Relaxed structures from a DFT study of interstitial H in amorphous In-Zn oxide (In:Zn = 1:2)

They can include metastable forms and reference structures, such as a clean host or a free molecule. Learned potentials proposed many of the starting structures, and made any amorphous part.

A periodic cell (HIn24O84Zn48, charge +1), relaxed in HSE06:
157
Lattice="12.4766 0 0 0 12.4766 0 0 0 12.4766" pbc="T T T"
O 9.513 9.116 0.097
O 8.642 0.595 0.201
O 2.676 9.788 0.229
O 11.186 11.497 0.272
In 0.771 10.622 0.552
In 6.515 12.472 0.571
O 11.981 6.49 0.663
In 7.302 9.168 0.806
O 9.219 6.506 0.856
O 11.875 2.11 0.972
Zn 10.546 5.168 0.972
Zn 9.136 2.328 1.148
O 1.624 4.328 1.271
In 7.374 5.686 1.306
Zn 10.716 7.963 1.32
O 5.162 9.229 1.276
O 4.479 12.201 1.36
O 4.415 3.033 1.611
In 3.535 5.01 1.649
O 0.014 9.028 1.639
In 9.566 11.706 1.574
O 2.889 7.063 1.703
Zn 3.696 10.462 1.799
Zn 0.885 7.216 1.856
O 8.024 3.772 2.034
O 5.445 5.799 1.958
O 7.724 10.873 1.984
In 0.098 3.556 2.308
O 0.918 11.87 2.381
O 6.694 1.055 2.548
Zn 6.194 2.983 2.522
O 9.853 1.149 2.601
In 4.967 7.672 2.627
O 10.908 4.621 2.785
O 7.15 8.072 2.773
In 11.873 0.62 2.976
Zn 3.097 2.367 3.009
Zn 5.204 0.03 3.274
O 10.598 7.856 3.314
O 10.62 11.149 3.337
Zn 11.744 9.555 3.39
O 1.032 2.157 3.487
O 3.075 10.128 3.587
Zn 8.19 1.063 3.743
Zn 9.097 4.071 3.676
Zn 7.189 9.959 3.654
O 3.054 4.304 3.774
O 0.891 7.117 3.827
Zn 8.736 7.572 3.897
Zn 2.106 11.876 3.913
O 3.581 0.78 4.037
O 6.214 3.803 4.225
Zn 2.453 6.142 4.328
O 4.324 6.861 4.437
Zn 1.796 8.84 4.388
In 11.376 6.192 4.453
O 5.86 11.03 4.518
Zn 4.841 4.901 4.717
O 9.152 5.787 4.651
O 8.731 2.621 4.921
Zn 1.477 3.578 4.973
O 8.434 9.214 4.968
Zn 9.581 10.809 4.983
O 12.178 4.326 5.123
O 0.264 9.85 5.067
O 11.61 0.882 5.175
Zn 4.323 10.118 5.19
H 12.173 1.661 5.272
O 8.412 12.348 5.304
Zn 6.853 2.858 5.728
Zn 9.751 1.292 5.845
O 1.804 12.034 5.945
O 3.084 8.828 5.981
O 5.811 1.298 6.143
O 2.011 5.592 6.129
In 3.775 0.913 6.167
O 2.45 2.576 6.325
Zn 12.322 11.77 6.277
Zn 8.569 5.268 6.418
O 11.478 7.137 6.409
Zn 4.353 7.049 6.471
Zn 11.575 9.041 6.481
In 6.62 11.924 6.532
O 10.689 10.764 6.647
O 4.747 5.056 6.706
Zn 7.738 8.752 6.701
O 4.404 11.367 6.84
Zn 11.768 4.14 6.951
Zn 3.038 4.288 7.146
In 2.122 10.284 7.115
O 7.387 3.929 7.298
In 1.067 6.944 7.289
O 5.943 7.982 7.298
O 8.649 7.052 7.384
Zn 1.435 1.371 7.627
O 10.001 4.455 7.617
O 7.827 10.529 7.558
O 9.755 1.105 7.754
O 0.629 8.904 7.852
Zn 9.493 11.578 7.944
O 0.056 2.705 8.069
Zn 8.878 2.902 8.109
Zn 5.738 4.371 8.273
O 3.083 7.244 8.251
O 0.277 12.358 8.305
O 3.237 0.982 8.367
O 12.407 5.644 8.438
In 10.399 6.397 8.465
Zn 4.499 8.446 8.682
Zn 11.413 1.258 8.785
In 7.142 7.031 8.843
O 6.397 12.364 8.858
In 4.315 11.732 9.015
O 2.654 4.25 9.081
O 2.492 10.446 9.137
Zn 0.71 4.078 9.261
Zn 3.479 2.476 9.541
O 5.498 5.973 9.516
O 5.29 9.867 9.528
O 5.335 3.064 9.658
In 7.293 10.534 9.709
Zn 1.191 8.838 9.765
Zn 6.465 1.484 9.873
O 8.339 2.294 9.897
O 8.565 5.749 9.946
O 8.062 8.589 9.873
In 3.275 6.086 9.995
O 9.342 11.409 9.963
Zn 1.098 11.624 9.957
O 10.854 7.344 10.307
O 11.13 1.403 10.687
Zn 9.259 0.778 10.844
O 1.591 7.229 10.818
O 0.09 10.048 10.836
In 8.15 4.014 10.963
O 0.26 4.342 11.106
In 10.568 10.198 11.141
O 4.244 11.862 11.061
Zn 12.343 6.389 11.218
O 4.246 7.814 11.153
In 8.984 7.351 11.338
O 3.052 2.268 11.474
Zn 5.573 6.363 11.512
Zn 11.412 3.08 11.632
In 4.633 9.896 11.595
O 6.223 1.605 11.82
O 6.718 10.653 11.836
O 1.364 12.32 11.794
In 4.955 3.202 11.939
Zn 1.932 3.775 11.946
O 3.701 5.019 11.855
O 6.563 4.625 12.076
Zn 12.175 0.673 12.197
Zn 3.224 0.438 12.25
O 9.741 3.74 12.296
O 7.025 7.352 12.308
Zn 2.715 7.833 12.389

A periodic cell (HIn24O84Zn48, charge -1), relaxed in r2SCAN:
157
Lattice="12.4766 0 0 0 12.4766 0 0 0 12.4766" pbc="T T T"
O 9.541 9.091 0.123
O 8.702 0.546 0.19
O 2.716 9.816 0.238
O 11.213 11.4 0.178
In 0.792 10.616 0.548
H 11.889 4.182 0.578
In 6.587 12.459 0.602
O 11.998 6.595 0.694
In 7.347 9.18 0.782
O 9.276 6.452 0.942
Zn 10.62 5.148 1.073
O 11.694 1.756 1.199
Zn 9.266 2.25 1.19
O 5.216 9.294 1.24
O 4.484 12.211 1.31
O 1.883 3.831 1.361
In 7.418 5.624 1.352
Zn 10.761 8.031 1.386
O 4.541 3.047 1.636
In 9.664 11.656 1.562
In 3.564 5.03 1.687
O 2.886 7.058 1.712
O 0.092 9.025 1.7
Zn 3.722 10.477 1.815
O 5.475 5.867 1.946
Zn 0.912 7.212 1.91
O 7.766 10.902 1.961
O 8.087 3.713 2.056
In 0.043 3.452 2.171
O 0.919 11.733 2.448
O 6.669 1.075 2.58
Zn 6.243 3.016 2.591
In 4.978 7.757 2.603
O 9.74 1.023 2.717
O 7.189 8.137 2.771
Zn 2.987 2.446 2.959
O 10.93 4.589 2.994
In 11.871 0.56 3.093
Zn 5.146 0.09 3.242
O 1.002 2.094 3.405
O 10.637 7.934 3.368
O 10.742 11.066 3.371
Zn 12.031 9.572 3.493
O 3.186 9.967 3.62
Zn 7.201 10.005 3.636
Zn 9.049 4.094 3.728
O 3.19 4.306 3.746
Zn 8.125 1.053 3.813
O 0.901 6.84 3.827
Zn 8.758 7.629 3.877
Zn 2.137 11.721 3.918
O 3.507 0.78 3.982
O 6.345 4.059 4.197
In 11.335 6.199 4.447
O 4.225 7.063 4.377
Zn 2.248 8.294 4.431
O 5.898 11.112 4.465
Zn 4.825 5.069 4.561
Zn 1.767 5.264 4.553
O 9.113 5.845 4.674
O 8.688 2.653 4.977
O 8.449 9.263 4.968
Zn 9.617 10.837 4.951
O 0.635 9.431 5.134
O 11.707 1.094 5.238
Zn 0.655 2.543 5.243
Zn 4.409 10.173 5.22
O 0.048 4.443 5.299
O 8.468 12.369 5.366
Zn 6.79 2.999 5.708
Zn 9.863 1.373 5.78
O 1.748 12.043 5.885
O 5.796 1.406 6.05
In 3.745 0.955 6.105
O 2.307 2.55 6.304
O 2.356 5.998 6.255
O 3.346 8.917 6.25
Zn 8.519 5.322 6.43
Zn 4.298 6.928 6.356
O 11.424 7.115 6.421
Zn 11.559 9.032 6.408
Zn 12.265 12.124 6.423
In 6.657 12.024 6.524
O 4.774 4.963 6.634
O 10.813 10.808 6.57
Zn 7.697 8.754 6.657
O 4.518 11.49 6.777
In 1.835 10.217 6.929
Zn 11.782 4.246 7.035
Zn 2.996 4.261 6.972
O 5.919 7.919 7.195
O 7.391 3.969 7.322
In 1.004 7.007 7.363
O 8.596 7.089 7.416
O 7.864 10.522 7.535
O 9.989 4.474 7.589
O 9.801 1.101 7.718
Zn 1.494 1.444 7.832
O 0.441 8.938 7.931
Zn 9.538 11.57 7.888
Zn 8.872 2.88 8.043
O 0.071 2.77 8.122
Zn 4.328 8.727 8.165
O 3.324 1.067 8.339
Zn 5.72 4.399 8.264
O 0.269 12.459 8.38
O 12.364 5.679 8.504
In 10.329 6.435 8.511
O 2.825 7.541 8.549
Zn 11.377 1.357 8.831
O 6.415 12.368 8.812
In 7.046 7.122 8.877
O 2.459 10.52 8.937
In 4.3 11.715 8.931
O 2.757 4.32 8.972
Zn 0.841 4.146 9.245
O 5.284 9.79 9.41
Zn 3.579 2.567 9.514
O 5.483 5.956 9.539
O 5.444 3.093 9.68
Zn 1.408 8.798 9.722
In 7.309 10.535 9.67
O 8.369 2.226 9.832
Zn 6.486 1.454 9.86
O 8.575 5.748 9.944
O 8.081 8.592 9.924
O 9.425 11.372 9.917
In 3.32 6.172 10.033
Zn 1.128 11.589 9.963
O 10.851 7.448 10.351
O 11.146 1.493 10.726
Zn 9.298 0.738 10.839
O 0.214 9.986 10.816
In 8.106 3.954 10.908
O 1.595 7.224 10.939
In 10.646 10.029 11.042
O 4.2 11.798 10.98
O 0.368 4.375 11.059
Zn 12.351 6.435 11.264
O 4.283 7.763 11.314
O 3.115 2.234 11.408
In 8.993 7.29 11.402
In 4.664 9.845 11.53
Zn 11.393 3.206 11.609
Zn 5.585 6.325 11.589
O 6.253 1.554 11.796
O 6.735 10.653 11.783
O 1.371 12.347 11.78
Zn 1.989 3.749 11.93
O 3.693 4.984 11.866
In 4.987 3.165 12.002
O 6.573 4.617 12.095
Zn 3.259 0.412 12.21
Zn 12.157 0.663 12.194
O 9.646 3.658 12.266
O 7.069 7.319 12.344
Zn 2.68 7.861 12.45

A periodic cell (HIn24O84Zn48, charge -1), relaxed in HSE06:
157
Lattice="12.4766 0 0 0 12.4766 0 0 0 12.4766" pbc="T T T"
O 9.554 9.074 0.078
O 8.676 0.554 0.193
O 2.702 9.809 0.243
O 11.198 11.427 0.233
H 11.872 4.152 0.562
In 0.793 10.627 0.571
In 6.568 12.444 0.603
O 12.027 6.592 0.713
In 7.351 9.166 0.76
O 9.289 6.439 0.882
Zn 10.639 5.155 1.088
O 11.733 1.747 1.232
Zn 9.221 2.271 1.179
O 5.221 9.266 1.248
In 7.443 5.619 1.293
O 4.492 12.183 1.326
O 1.839 3.971 1.352
Zn 10.773 8.018 1.359
O 4.519 3.051 1.63
In 9.633 11.707 1.592
In 3.578 5.037 1.694
O 2.905 7.061 1.726
O 0.089 9.039 1.698
O 5.496 5.867 1.847
Zn 3.726 10.442 1.815
Zn 0.93 7.224 1.927
O 7.766 10.888 1.937
O 8.085 3.739 2.054
In 0.052 3.457 2.165
O 0.896 11.736 2.474
O 6.671 1.065 2.578
Zn 6.238 3.006 2.569
In 5.027 7.718 2.594
O 9.736 1.062 2.712
O 7.226 8.13 2.729
Zn 3.018 2.465 3.024
O 10.954 4.598 2.998
In 11.869 0.577 3.089
Zn 5.153 0.07 3.25
O 10.639 7.922 3.348
O 1.03 2.114 3.391
O 10.695 11.101 3.376
Zn 11.965 9.603 3.464
O 3.154 10 3.626
Zn 7.197 9.987 3.614
Zn 9.05 4.095 3.732
O 3.213 4.334 3.746
Zn 8.125 1.071 3.822
O 0.915 6.906 3.859
Zn 8.766 7.627 3.875
Zn 2.128 11.756 3.935
O 3.527 0.78 4.013
O 6.347 3.99 4.197
In 11.342 6.208 4.446
O 4.472 7.014 4.399
Zn 2.103 8.448 4.438
Zn 1.794 5.314 4.544
O 5.894 11.079 4.472
Zn 4.881 5.057 4.584
O 9.127 5.843 4.674
O 8.707 2.652 4.989
O 8.433 9.255 4.966
Zn 9.592 10.838 4.974
O 0.548 9.549 5.135
O 11.723 1.089 5.221
Zn 0.681 2.554 5.228
Zn 4.392 10.152 5.219
O 0.072 4.456 5.277
O 8.449 12.375 5.373
Zn 6.798 2.97 5.726
Zn 9.875 1.357 5.778
O 1.756 12.044 5.924
In 3.759 0.94 6.129
O 5.798 1.376 6.08
O 3.272 8.894 6.194
O 2.33 2.535 6.301
O 2.377 5.999 6.256
Zn 4.298 6.93 6.346
Zn 8.524 5.319 6.432
O 11.441 7.12 6.408
Zn 11.558 9.04 6.43
Zn 12.254 12.097 6.403
In 6.642 11.999 6.526
O 4.782 4.95 6.649
O 10.782 10.81 6.592
Zn 7.699 8.752 6.669
O 4.508 11.463 6.791
Zn 11.801 4.242 7.015
Zn 3.006 4.258 6.975
In 1.854 10.232 6.966
O 5.912 7.933 7.228
O 7.393 3.964 7.323
In 1.026 7.005 7.351
O 8.602 7.08 7.419
O 7.848 10.531 7.54
O 10.003 4.466 7.579
O 9.811 1.111 7.719
Zn 1.496 1.411 7.804
O 0.467 8.927 7.917
Zn 9.516 11.587 7.9
Zn 8.872 2.878 8.038
O 0.086 2.756 8.101
Zn 4.338 8.697 8.213
Zn 5.722 4.398 8.277
O 3.323 1.052 8.353
O 12.39 5.659 8.441
O 0.267 12.441 8.377
In 10.343 6.399 8.489
O 2.834 7.527 8.546
Zn 11.398 1.353 8.828
O 6.4 12.354 8.829
In 7.055 7.113 8.878
In 4.297 11.709 8.946
O 2.763 4.32 8.978
O 2.458 10.509 8.96
Zn 0.847 4.143 9.225
O 5.275 9.801 9.429
Zn 3.569 2.563 9.527
O 5.486 5.968 9.541
O 5.43 3.087 9.687
Zn 1.365 8.788 9.739
In 7.292 10.526 9.672
O 8.347 2.238 9.83
Zn 6.471 1.451 9.871
O 8.542 5.744 9.92
O 8.085 8.596 9.897
O 9.392 11.398 9.933
In 3.329 6.171 10.029
Zn 1.114 11.576 9.973
O 10.861 7.303 10.326
O 11.147 1.484 10.728
Zn 9.282 0.775 10.847
O 0.156 9.993 10.819
In 8.101 3.969 10.883
O 1.602 7.218 10.937
O 0.366 4.353 11.037
O 4.179 11.779 10.988
In 10.616 10.143 11.097
Zn 12.369 6.395 11.283
O 4.287 7.774 11.304
O 3.105 2.242 11.427
In 9.014 7.294 11.356
In 4.658 9.844 11.539
Zn 11.368 3.218 11.58
Zn 5.58 6.322 11.601
O 6.204 1.528 11.807
O 6.723 10.641 11.785
O 1.357 12.33 11.798
Zn 1.994 3.777 11.94
O 3.708 4.992 11.854
In 4.981 3.166 12
O 6.578 4.592 12.076
Zn 3.257 0.41 12.209
Zn 12.154 0.673 12.209
O 9.621 3.641 12.237
O 7.094 7.321 12.302
Zn 2.702 7.85 12.453

A periodic cell (HIn24O84Zn48, charge -1), relaxed in r2SCAN:
157
Lattice="12.4766 0 0 0 12.4766 0 0 0 12.4766" pbc="T T T"
O 8.724 0.595 0.249
O 9.559 9.142 0.164
O 11.245 11.459 0.243
O 2.664 9.718 0.304
O 11.849 6.433 0.568
In 0.773 10.605 0.6
In 6.615 12.461 0.633
H 2.202 6.536 0.808
In 7.309 9.161 0.814
O 11.723 2.255 0.98
Zn 10.46 5.127 1.045
O 9.179 6.533 0.963
Zn 9.427 2.342 1.191
In 7.33 5.684 1.314
O 5.188 9.227 1.326
O 4.504 12.233 1.323
O 1.927 3.745 1.373
Zn 10.718 7.928 1.391
O 4.597 3.038 1.532
In 3.615 4.966 1.588
O 5.323 6.092 1.645
In 9.664 11.63 1.581
O 0.079 8.913 1.685
Zn 0.901 7.103 1.786
Zn 3.757 10.481 1.79
O 8.027 3.729 1.905
O 7.766 10.894 1.977
In 0.111 3.749 2.348
O 0.88 11.833 2.423
Zn 6.265 2.942 2.484
O 6.72 1.027 2.608
O 9.875 1.041 2.67
O 7.255 8.107 2.748
O 10.656 4.385 2.825
In 5.005 7.764 2.852
Zn 2.973 2.528 2.98
O 2.818 7.418 3.044
In 11.873 0.597 3.192
O 0.521 5.774 3.173
Zn 5.149 0.089 3.275
O 0.943 2.142 3.411
O 10.659 7.789 3.383
O 10.72 11.028 3.387
Zn 11.881 9.451 3.464
O 3.267 10.352 3.641
Zn 8.78 4.07 3.709
O 3.422 4.381 3.669
Zn 7.252 9.981 3.658
Zn 8.217 1.016 3.793
Zn 8.76 7.57 3.917
Zn 2.132 11.946 3.879
O 3.545 0.915 3.996
O 6.51 3.938 4.124
Zn 2.188 5.814 4.132
Zn 2.237 8.754 4.253
In 11.242 5.936 4.428
O 5.981 11.132 4.5
Zn 5.064 4.997 4.668
O 9.055 5.774 4.701
O 5.18 6.937 4.698
O 8.711 2.585 4.973
O 8.481 9.223 4.988
O 0.584 9.376 5.035
Zn 9.639 10.806 5.003
Zn 4.492 10.21 5.244
O 11.723 1.027 5.308
Zn 0.603 2.597 5.261
O 12.122 4.245 5.393
O 8.513 12.353 5.372
Zn 6.834 2.898 5.708
Zn 9.892 1.366 5.832
O 1.754 12.016 5.886
O 2.262 5.93 6.015
In 3.728 0.945 6.144
O 5.783 1.371 6.091
O 3.35 8.909 6.073
O 2.24 2.507 6.318
O 11.462 7.051 6.345
Zn 4.258 6.916 6.414
Zn 11.561 8.96 6.37
Zn 8.512 5.303 6.493
In 6.681 12.011 6.538
Zn 12.294 12.065 6.482
O 10.843 10.742 6.614
O 4.717 4.877 6.667
Zn 7.671 8.742 6.662
O 4.511 11.47 6.815
Zn 2.906 4.256 6.855
In 1.916 10.189 6.909
Zn 11.68 4.134 7.186
O 7.369 3.913 7.31
In 1.018 6.909 7.272
O 5.964 7.984 7.317
O 8.61 7.085 7.425
O 7.876 10.53 7.546
O 9.792 1.082 7.766
O 9.916 4.481 7.758
O 0.517 8.865 7.832
Zn 1.458 1.453 7.868
Zn 9.548 11.542 7.909
Zn 8.844 2.849 8.09
O 3.05 7.312 8.225
Zn 4.38 8.709 8.247
O 3.299 1.033 8.346
O 0.048 2.741 8.292
Zn 5.708 4.393 8.26
O 0.295 12.42 8.428
O 12.365 5.689 8.536
In 10.337 6.476 8.519
O 6.402 12.354 8.833
Zn 11.368 1.273 8.901
O 2.705 4.308 8.908
In 7.074 7.14 8.933
O 2.451 10.447 8.941
In 4.294 11.704 8.968
Zn 0.822 4.17 9.34
Zn 3.547 2.582 9.458
O 5.284 9.8 9.483
O 5.512 5.941 9.565
O 5.421 3.063 9.652
Zn 1.233 8.864 9.669
In 7.306 10.546 9.697
Zn 6.511 1.458 9.844
O 8.37 2.257 9.904
In 3.341 6.147 9.931
O 8.139 8.646 9.911
O 9.406 11.4 9.949
O 8.605 5.821 9.97
Zn 1.2 11.623 10.038
O 10.859 7.551 10.319
O 1.554 7.242 10.675
O 11.147 1.414 10.783
Zn 9.293 0.748 10.893
In 8.168 4.033 10.912
O 0.193 10.039 10.85
O 4.044 11.712 11.002
In 10.63 10.086 11.075
O 0.365 4.387 11.183
Zn 12.335 6.449 11.178
O 4.176 7.752 11.306
O 3.12 2.203 11.36
In 9.012 7.365 11.409
Zn 11.46 3.151 11.613
Zn 5.51 6.343 11.639
In 4.641 9.809 11.578
O 6.204 1.47 11.762
O 3.684 4.943 11.786
O 6.697 10.651 11.822
In 5.021 3.149 11.9
Zn 2.004 3.673 11.933
O 1.373 12.361 11.874
O 6.578 4.626 12.052
O 9.76 3.797 12.221
O 7.04 7.377 12.239
Zn 3.288 0.437 12.258
Zn 12.199 0.738 12.341
Zn 2.53 7.829 12.344

A periodic cell (HIn24O84Zn48, charge -1), relaxed in HSE06:
157
Lattice="12.4766 0 0 0 12.4766 0 0 0 12.4766" pbc="T T T"
O 9.561 9.134 0.126
O 8.721 0.606 0.268
O 2.654 9.726 0.303
O 11.239 11.483 0.297
O 11.858 6.42 0.58
In 0.776 10.616 0.624
In 6.614 12.458 0.634
H 2.214 6.539 0.813
In 7.294 9.153 0.809
O 9.169 6.539 0.923
O 11.727 2.294 0.963
Zn 10.443 5.136 1.045
Zn 9.448 2.364 1.201
In 7.333 5.686 1.279
O 5.181 9.203 1.324
O 4.519 12.219 1.326
O 1.928 3.76 1.383
Zn 10.721 7.922 1.366
O 4.612 3.037 1.516
In 3.638 4.942 1.578
In 9.649 11.668 1.619
O 5.337 6.072 1.654
O 0.076 8.921 1.669
Zn 0.892 7.097 1.798
Zn 3.767 10.467 1.786
O 8.033 3.758 1.905
O 7.773 10.881 1.959
In 0.113 3.751 2.355
O 0.872 11.835 2.448
Zn 6.278 2.942 2.479
O 6.729 1.022 2.606
O 9.898 1.056 2.686
O 7.248 8.113 2.741
O 10.665 4.386 2.812
In 5.003 7.74 2.839
Zn 2.962 2.535 3.002
O 2.82 7.435 3.046
In 11.873 0.58 3.23
O 0.524 5.764 3.182
Zn 5.152 0.089 3.273
O 0.925 2.139 3.406
O 10.659 7.78 3.36
Zn 11.868 9.449 3.448
O 10.705 11.035 3.398
Zn 7.248 9.975 3.65
O 3.279 10.366 3.641
Zn 8.783 4.074 3.715
O 3.432 4.384 3.652
Zn 8.218 1.028 3.804
Zn 8.767 7.577 3.91
Zn 2.138 11.945 3.901
O 3.55 0.917 4.013
O 6.509 3.921 4.128
Zn 2.207 5.824 4.117
Zn 2.248 8.775 4.261
In 11.248 5.933 4.418
O 5.989 11.131 4.508
Zn 5.073 4.996 4.661
O 9.068 5.778 4.698
O 5.163 6.937 4.686
O 8.717 2.585 4.98
O 8.477 9.222 4.987
O 0.576 9.383 5.016
Zn 9.631 10.805 5.024
Zn 4.485 10.231 5.248
O 11.727 1.013 5.322
Zn 0.604 2.594 5.261
O 12.097 4.225 5.371
O 8.508 12.356 5.382
Zn 6.839 2.9 5.718
Zn 9.893 1.36 5.841
O 1.746 11.993 5.91
O 2.252 5.917 6.006
O 5.792 1.364 6.104
O 3.35 8.921 6.078
In 3.747 0.954 6.153
O 2.254 2.496 6.308
O 11.486 7.043 6.315
Zn 4.268 6.901 6.416
Zn 11.585 8.955 6.359
Zn 8.528 5.307 6.492
In 6.676 12.009 6.538
Zn 12.285 12.043 6.496
O 10.831 10.728 6.633
O 4.719 4.864 6.659
Zn 7.698 8.746 6.68
O 4.511 11.485 6.819
Zn 2.907 4.257 6.858
In 1.934 10.184 6.931
Zn 11.686 4.141 7.17
In 1.023 6.905 7.25
O 7.373 3.923 7.311
O 5.982 7.977 7.322
O 8.632 7.082 7.436
O 7.866 10.545 7.551
O 9.794 1.091 7.777
Zn 1.462 1.432 7.848
O 9.922 4.474 7.763
O 0.537 8.851 7.818
Zn 9.539 11.553 7.921
Zn 8.836 2.856 8.1
O 3.065 7.294 8.209
O 3.303 1.033 8.347
O 0.063 2.738 8.269
Zn 5.707 4.393 8.262
Zn 4.397 8.69 8.254
O 0.291 12.422 8.437
O 12.38 5.672 8.485
In 10.34 6.437 8.524
O 6.388 12.347 8.844
Zn 11.382 1.289 8.902
O 2.716 4.31 8.912
In 7.083 7.128 8.922
O 2.438 10.45 8.951
In 4.287 11.703 8.967
Zn 0.829 4.17 9.317
Zn 3.548 2.58 9.469
O 5.271 9.811 9.479
O 5.507 5.955 9.553
O 5.417 3.063 9.657
Zn 1.174 8.862 9.679
In 7.287 10.542 9.697
Zn 6.503 1.458 9.85
O 8.354 2.278 9.914
In 3.338 6.152 9.923
O 8.117 8.646 9.894
O 8.567 5.818 9.965
O 9.374 11.421 9.968
Zn 1.189 11.617 10.048
O 10.857 7.432 10.307
O 1.555 7.239 10.666
O 11.146 1.41 10.786
Zn 9.28 0.784 10.907
In 8.166 4.046 10.916
O 0.138 10.05 10.85
O 4.028 11.699 10.993
In 10.604 10.199 11.139
O 0.377 4.368 11.16
Zn 12.346 6.417 11.192
O 4.178 7.766 11.286
O 3.126 2.208 11.371
In 9.011 7.379 11.378
Zn 11.454 3.158 11.605
Zn 5.512 6.347 11.616
In 4.635 9.813 11.569
O 6.185 1.454 11.766
O 3.695 4.951 11.783
O 6.681 10.642 11.825
In 5.026 3.144 11.895
Zn 2.014 3.686 11.946
O 1.361 12.352 11.893
O 6.575 4.618 12.043
Zn 3.292 0.432 12.249
O 9.755 3.807 12.206
O 7.041 7.381 12.227
Zn 2.541 7.834 12.332
Zn 12.197 0.753 12.359

A periodic cell (HIn24O84Zn48, charge -1), relaxed in r2SCAN:
157
Lattice="12.4766 0 0 0 12.4766 0 0 0 12.4766" pbc="T T T"
Zn 2.606 7.902 0.109
O 8.667 0.58 0.158
O 9.595 9.095 0.187
O 11.194 11.361 0.17
O 2.681 9.865 0.303
In 6.551 0.007 0.599
O 11.895 6.474 0.612
In 0.757 10.653 0.618
O 11.94 2.071 0.712
In 7.338 9.207 0.767
O 9.302 6.423 0.957
Zn 9.259 2.296 1.109
Zn 10.625 5.026 1.098
O 1.622 4.459 1.321
In 7.429 5.696 1.348
O 5.217 9.346 1.302
O 4.489 12.27 1.346
Zn 10.864 7.972 1.41
In 9.629 11.643 1.5
O 4.66 3.177 1.595
In 1.279 2.204 1.671
O 5.437 6.029 1.659
In 3.601 5.072 1.755
Zn 0.899 6.238 1.782
Zn 3.738 10.547 1.825
O 2.827 7.163 1.904
O 0.208 9.064 1.894
O 8.124 3.752 1.995
O 7.743 10.924 1.964
O 0.814 12.086 2.439
Zn 6.351 3.017 2.523
O 6.675 1.076 2.592
O 9.761 1.072 2.571
In 4.988 7.794 2.648
O 7.228 8.114 2.712
Zn 3.455 2.395 3
O 10.861 4.527 2.979
H 11.498 3.77 3.121
Zn 5.186 0.035 3.284
In 11.648 0.592 3.364
O 0.101 2.473 3.377
O 10.569 7.89 3.369
Zn 1.644 8.497 3.434
O 10.583 11.116 3.42
Zn 11.711 9.552 3.549
O 3.022 10.006 3.557
Zn 7.189 9.971 3.615
O 0.762 6.668 3.672
Zn 8.173 1.04 3.775
Zn 8.875 4.116 3.771
O 3.272 4.279 3.775
Zn 8.7 7.593 3.891
Zn 2.041 11.768 3.899
O 3.532 0.748 4.041
O 6.462 4.022 4.165
O 4.749 6.943 4.45
O 5.838 11.028 4.441
Zn 1.772 5.246 4.532
In 11.294 6.173 4.493
Zn 4.952 5.012 4.661
O 9.092 5.83 4.71
O 8.691 2.606 4.963
O 8.382 9.22 4.991
O 0.521 9.409 5.04
Zn 9.508 10.804 5.055
Zn 0.588 2.634 5.189
Zn 4.334 10.109 5.161
O 0.008 4.543 5.404
O 8.398 12.37 5.351
O 11.656 1.066 5.467
Zn 6.801 2.949 5.728
Zn 9.785 1.352 5.889
O 1.712 11.991 5.87
O 5.755 1.399 6.037
In 3.696 0.942 6.155
O 2.364 6.005 6.217
O 2.216 2.551 6.267
Zn 4.239 6.967 6.313
O 3.469 8.907 6.334
O 11.376 7.115 6.448
Zn 11.53 9.025 6.413
Zn 8.484 5.346 6.487
In 6.598 12.016 6.544
Zn 12.268 12.042 6.523
O 10.753 10.783 6.619
O 4.738 4.926 6.673
Zn 7.597 8.728 6.676
In 1.855 10.115 6.824
O 4.489 11.498 6.779
Zn 2.95 4.261 6.983
Zn 11.739 4.248 7.11
O 7.351 3.968 7.325
In 0.995 6.987 7.33
O 5.913 7.882 7.298
O 8.562 7.099 7.455
O 7.806 10.52 7.535
O 9.95 4.49 7.642
O 9.661 1.082 7.795
Zn 1.43 1.48 7.832
O 0.441 8.928 7.884
Zn 9.489 11.533 7.942
Zn 8.821 2.912 8.104
O 0.035 2.807 8.201
Zn 4.324 8.755 8.176
O 3.268 1.104 8.345
Zn 5.687 4.431 8.302
O 0.251 0.002 8.417
In 10.316 6.504 8.507
O 12.337 5.757 8.58
O 2.773 7.568 8.577
Zn 11.321 1.348 8.768
O 6.376 12.384 8.834
O 2.433 10.526 8.872
In 4.247 11.732 8.941
O 2.7 4.378 8.991
In 7.036 7.137 8.97
Zn 0.797 4.201 9.306
Zn 3.478 2.603 9.538
O 5.236 9.818 9.461
O 5.48 5.964 9.627
O 5.354 3.094 9.674
Zn 1.421 8.805 9.708
In 7.262 10.537 9.686
Zn 6.437 1.485 9.868
O 8.302 2.292 9.891
O 9.389 11.33 9.941
O 8.665 5.798 9.975
O 8.099 8.627 9.956
Zn 1.144 11.567 9.962
In 3.335 6.249 10.063
O 10.842 7.617 10.336
O 11.02 1.461 10.63
Zn 9.215 0.714 10.781
O 0.231 9.973 10.827
In 8.229 4.027 10.964
O 1.592 7.254 11.018
In 10.653 9.938 10.988
O 4.104 11.854 11
O 0.288 4.468 11.121
Zn 12.316 6.499 11.168
O 4.222 7.82 11.413
O 3.037 2.373 11.457
In 9.027 7.321 11.452
Zn 11.509 3.115 11.58
In 4.597 9.898 11.561
O 6.175 1.561 11.798
Zn 5.516 6.378 11.759
O 6.688 10.684 11.796
O 1.339 12.33 11.785
In 5.009 3.248 11.926
Zn 1.997 3.995 11.93
O 3.731 5.061 11.885
Zn 12.039 0.557 12.012
O 6.645 4.634 12.087
Zn 3.198 0.512 12.242
O 9.815 3.727 12.298
O 7.094 7.371 12.302
